Relaxed crystal structures

VO(AsO4) (P4/n), relaxed in r2SCAN+rVV10:
{"group": "P4/n", "origin": 2, "cell": {"a": 6.313, "c": 4.114}, "sites": [["V", "2c", 0.25, 0.25, 0.3632], ["As", "2b", 0.25, 0.75, 0.5], ["O", "2c", 0.25, 0.25, 0.7459], ["O", "8g", 0.3036, 0.5374, 0.2648]]}

V2O5 (Cmcm), relaxed in r2SCAN+rVV10:
{"group": "Cmcm", "cell": {"a": 3.656, "b": 23.621, "c": 3.555}, "sites": [["V", "4c", 0, 0.0549, 0.25], ["V", "4c", 0, 0.6627, 0.25], ["O", "4c", 0, 0.9661, 0.25], ["O", "4c", 0, 0.5551, 0.25], ["O", "4c", 0, 0.1303, 0.25], ["O", "4c", 0, 0.3532, 0.25], ["O", "4c", 0, 0.7287, 0.25]]}

TaVO5 (Cmcm), relaxed in r2SCAN+rVV10:
{"group": "Cmcm", "cell": {"a": 3.858, "b": 23.806, "c": 3.633}, "sites": [["Ta", "4c", 0, 0.0616, 0.25], ["V", "4c", 0, 0.6699, 0.25], ["O", "4c", 0, 0.9664, 0.25], ["O", "4c", 0, 0.5634, 0.25], ["O", "4c", 0, 0.1416, 0.25], ["O", "4c", 0, 0.3456, 0.25], ["O", "4c", 0, 0.7352, 0.25]]}

V2O5 (P4/nmm), relaxed in r2SCAN+rVV10:
{"group": "P4/nmm", "origin": 2, "cell": {"a": 6.484, "c": 4.125}, "sites": [["V", "2c", 0.25, 0.25, 0.3601], ["V", "2b", 0.75, 0.25, 0.5], ["O", "2c", 0.25, 0.25, 0.7439], ["O", "8i", 0.25, 0.5329, 0.2654]]}

NbVO5 (Cmcm), relaxed in r2SCAN+rVV10:
{"group": "Cmcm", "cell": {"a": 3.86, "b": 23.885, "c": 3.621}, "sites": [["Nb", "4c", 0, 0.0623, 0.25], ["V", "4c", 0, 0.6701, 0.25], ["O", "4c", 0, 0.9662, 0.25], ["O", "4c", 0, 0.5644, 0.25], ["O", "4c", 0, 0.142, 0.25], ["O", "4c", 0, 0.3455, 0.25], ["O", "4c", 0, 0.7352, 0.25]]}

V2O5 (P21/m), relaxed in r2SCAN+rVV10:
{"group": "P2_1/m", "cell": {"a": 3.876, "b": 3.533, "c": 11.3, "beta": 96.84}, "sites": [["V", "2e", 0.1353, 0.25, 0.1089], ["V", "2e", 0.6691, 0.25, 0.3288], ["O", "2e", 0.9741, 0.25, 0.9299], ["O", "2e", 0.5497, 0.25, 0.1084], ["O", "2e", 0.1277, 0.25, 0.2663], ["O", "2e", 0.3681, 0.25, 0.7061], ["O", "2e", 0.7406, 0.25, 0.4675]]}
